Relaxed surfaces of HgAlInS4 (I-4)

Miller indices refer to the conventional cell with roughly a = 5.5 Å, c = 10.8 Å. A slab's termination, or an adsorbate's site, needn't be the most stable one. Unless it was free, the lattice is the bulk crystal's, which may come from another functional.

A (100) slab (4 Al, 4 Hg, 4 In and 16 S atoms), relaxed in r2SCAN+rVV10:
28
Lattice="5.4437 0 0 0 10.7791 0 0 0 25.6992" pbc="T T F"
S 3.804 0.974 6.942
S 1.185 4.141 7.22
In 2.776 2.655 8.305
Hg 5.348 0.668 8.69
Al 0.347 5.009 8.995
S 1.332 6.797 9.827
S 4.162 3.964 9.997
S 3.923 9.402 10.044
S 1.528 1.468 10.254
Al 2.746 10.719 11.398
In 5.411 8.105 11.464
Hg 2.728 5.426 11.556
S 4.042 1.397 12.579
S 1.618 9.371 12.816
S 1.104 3.981 12.884
S 4.124 6.787 13.121
Hg 5.438 0.036 14.143
In 2.754 2.715 14.235
Al 5.42 5.33 14.302
S 1.194 6.858 15.445
S 4.242 4.012 15.655
S 4.004 9.353 15.702
S 1.39 1.407 15.872
Al 2.375 10.398 16.704
Hg 2.818 6.057 17.01
In 5.39 8.044 17.394
S 1.537 9.53 18.479
S 4.362 6.363 18.757

A (001) slab (6 Al, 6 Hg, 6 In and 24 S atoms), relaxed in r2SCAN+rVV10 with the first 16 atoms held:
42
Lattice="7.6986 0 0 0 7.6986 0 0 0 30.5087" pbc="T T F"
In 5.774 1.925 12.56
In 1.925 5.774 12.56
S 3.692 1.749 13.851
S 0.158 2.101 13.851
S 7.541 5.598 13.851
S 4.007 5.95 13.851
Hg 0 0 15.254
Al 3.849 0 15.254
Al 0 3.849 15.254
Hg 3.849 3.849 15.254
S 5.598 0.158 16.657
S 5.95 3.692 16.657
S 1.749 4.007 16.657
S 2.101 7.541 16.657
In 1.925 1.925 17.949
In 5.774 5.774 17.949
S 0.136 1.303 8.078
S 3.713 2.546 8.078
S 3.673 5.63 8.424
S 0.176 5.918 8.424
Hg 3.435 0.338 8.773
Hg 0.414 3.511 8.773
In 5.774 5.774 9.588
Al 0.405 0.095 9.889
Al 3.445 3.754 9.889
S 2.139 0.161 11.24
S 1.71 3.689 11.24
S 5.284 3.95 11.209
S 6.264 7.598 11.209
S 7.598 1.435 19.299
S 3.949 2.414 19.299
S 0.161 5.559 19.268
S 3.688 5.989 19.268
Al 3.755 4.253 20.618
Al 0.095 7.295 20.618
In 5.774 1.925 20.922
Hg 0.342 4.265 21.737
Hg 3.508 7.283 21.737
S 5.633 4.027 22.083
S 5.914 7.521 22.083
S 2.55 3.986 22.431
S 1.299 7.562 22.431

A (100) slab (6 Al, 6 Hg, 6 In and 24 S atoms), relaxed in r2SCAN+rVV10 with the first 18 atoms held:
42
Lattice="5.4437 0 0 0 10.7791 0 0 0 31.1429" pbc="T T F"
S 4.07 1.403 12.614
S 1.597 9.376 12.837
S 1.125 3.987 12.862
S 4.096 6.792 13.085
Hg 0 0 14.211
In 2.722 2.695 14.211
Al 0 5.39 14.211
S 1.348 6.792 15.336
S 4.319 3.987 15.559
S 3.847 9.376 15.584
S 1.374 1.403 15.807
Al 2.722 0 16.932
Hg 2.722 5.39 16.932
In 0 8.084 16.932
S 4.07 1.403 18.057
S 1.125 3.987 18.306
S 1.597 9.376 18.28
S 4.096 6.792 18.529
S 3.824 0.969 6.95
S 1.202 4.139 7.213
In 2.771 2.636 8.308
Hg 5.345 0.663 8.722
Al 0.349 5.01 8.977
S 1.314 6.811 9.809
S 4.177 3.951 9.987
S 3.898 9.421 10.059
S 1.533 1.478 10.273
Al 2.75 10.741 11.442
Hg 2.731 5.421 11.492
In 5.409 8.133 11.457
Hg 5.435 0.031 19.651
In 2.757 2.744 19.686
Al 5.415 5.351 19.701
S 1.189 6.868 20.87
S 4.267 4.031 21.084
S 3.989 9.34 21.156
S 1.408 1.421 21.334
Al 2.373 10.4 22.166
Hg 2.821 6.053 22.421
In 5.394 8.026 22.835
S 1.52 9.528 23.93
S 4.341 6.358 24.193
